Relaxed point defects in MgLi2SnSe4 (P21)

Each is one defect in a periodic cell, named by the atoms that it adds and removes. Nearby atoms may have rearranged, and its site needn't be the most stable one. Unless it was free, the lattice is the bulk crystal's, which may come from another functional.

Li in place of one Se atom (Li13Mg6Se23Sn6, charge +1), relaxed in r2SCAN+rVV10:
48
Lattice="-0.015 -6.7684 7.1728 -8.4071 -6.7684 0.0029 8.4221 -6.7684 -7.1757" pbc="T T T"
Se 1.986 -10.994 -6.098
Sn 5.793 -6.897 -5.734
Mg -0.054 -10.131 -4.872
Li 4.055 -11.462 -4.819
Se -0.166 -14.447 -4.712
Li 6.112 -9.281 -3.607
Se -4.237 -10.92 -2.548
Se -0.027 -17.659 -2.437
Se 0.092 -10.931 -2.413
Se 4.32 -10.821 -2.397
Mg 0.071 -13.528 -2.34
Li 4.352 -13.443 -2.317
Mg -0.062 -6.686 -2.343
Li 4.279 -6.577 -2.15
Se 2.13 -7.524 -1.358
Sn 2.155 -16.843 -1.269
Sn 2.202 -10.052 -1.262
Se -6.261 -7.544 -1.301
Sn 2.181 -3.305 -1.313
Se -2.049 -14.385 -1.169
Se 2.214 -14.297 -1.213
Li -2.169 -10.139 -1.248
Se -2.141 -7.555 -1.176
Li 6.311 -10.271 -0.871
Li 1.91 -13.425 1.089
Se -6.124 -10.976 1.056
Se 2.168 -10.916 1.123
Li -6.476 -6.838 1.107
Li 2.161 -6.749 1.066
Sn -2.217 -13.426 1.207
Se -2.117 -10.889 1.173
Sn -2.113 -6.698 1.194
Se -2.09 -4.128 1.28
Se -2.195 -17.839 1.423
Mg 0.213 -3.445 2.223
Mg 0.032 -10.11 2.283
Li 4.205 -9.963 2.31
Se -0.082 -14.288 2.379
Se -4.233 -14.248 2.382
Li -4.196 -9.921 2.372
Se 0.004 -7.501 2.392
Se -4.228 -7.337 2.395
Se -4.257 -10.899 4.708
Li -4.2 -13.403 4.76
Se -0.039 -10.87 4.768
Mg -0.084 -6.744 4.918
Li -2.241 -10.03 6.016
Se -2.132 -7.531 6.12

Li in place of one Se atom (Li13Mg6Se23Sn6, charge +2, atomic moments summing to 0.6 μB), loosely relaxed in r2SCAN+rVV10:
48
Lattice="-0.015 -6.7684 7.1728 -8.4071 -6.7684 0.0029 8.4221 -6.7684 -7.1757" pbc="T T T"
Se 1.894 -11.167 -6.161
Mg 0.008 -10.023 -4.85
Li 4.013 -11.541 -4.836
Se -0.071 -14.498 -4.739
Li 4.339 -8.078 -2.67
Se -0.045 -17.758 -2.495
Se 4.223 -10.653 -2.47
Se 4.046 -4.388 -2.55
Mg 0.101 -13.53 -2.398
Se 0.051 -10.937 -2.437
Li 4.309 -13.272 -2.295
Mg -0.066 -6.685 -2.283
Sn 2.134 -16.971 -1.354
Se 2.187 -7.519 -1.395
Sn 2.075 -3.342 -1.419
Se 2.206 -14.422 -1.286
Li -2.226 -10.244 -1.34
Se -2.185 -7.681 -1.304
Se -2.069 -14.212 -1.195
Sn 2.115 -10.07 -1.218
Li 6.325 -10.025 -1.081
Li -4.262 -12.57 -0.512
Sn 7.632 -12.915 0.483
Li 1.966 -13.437 0.942
Se -6.229 -11.002 0.983
Sn -2.18 -6.773 1.048
Se -2.223 -10.997 1.12
Se 2.122 -10.967 1.136
Li -6.265 -7.218 1.147
Li 2.062 -6.807 1.076
Se -2.201 -4.246 1.199
Se -2.13 -17.661 1.295
Sn -2.066 -13.535 1.265
Se -4.199 -14.343 2.249
Mg -0.071 -10.219 2.218
Se -0.024 -7.638 2.156
Mg 0.021 -3.51 2.178
Se 0.092 -14.231 2.417
Li 4.156 -10.088 2.358
Li -4.26 -10.018 2.386
Se -4.15 -7.44 2.456
Mg -0.13 -6.885 4.588
Li -4.246 -13.505 4.656
Se -4.236 -11.002 4.7
Se -0.161 -10.889 4.721
Se -6.36 -14.359 5.791
Li -2.273 -10.075 6.03
Se -2.158 -7.552 5.964
